Relaxed structures: Cu10Sn3 with Pt on 4 of 20 Cu sites and Pb on 1 of 6 Sn sites

The cell and atoms relaxed within their starting symmetry. The learned potential PET-MAD chose the sites of any additives.

The crystal (Cu16PbPt4Sn5), relaxed in r2SCAN:
26
Lattice="7.3562 -0.0331 -0.0091 -3.7067 6.3982 -0.0048 -0.0096 -0.0118 8.1001" pbc="T T T"
Cu 0.032 4.237 0.31
Pt 4.879 0.223 0.51
Pt 1.359 1.962 0.542
Pt 4.806 4.141 0.522
Sn -1.339 6.214 1.845
Sn -1.006 2.126 1.875
Cu 3.668 2.136 1.931
Pb 2.388 4.519 1.919
Cu 4.881 0.247 3.26
Cu 1.343 2.056 3.266
Cu 4.813 4.079 3.257
Cu 0.005 4.214 3.396
Cu 3.55 6.348 4.157
Cu 3.666 2.164 4.494
Pt -1.234 6.23 4.534
Cu -1.14 2.258 4.567
Cu 2.224 4.229 4.635
Sn 5.029 0.095 5.886
Sn 1.244 1.9 5.916
Cu -0.036 4.205 5.896
Sn 4.656 4.264 5.891
Cu -1.142 2.253 7.197
Cu 2.24 4.234 7.206
Cu -1.184 6.186 7.242
Cu 3.637 2.118 7.346
Cu 3.626 6.318 7.634
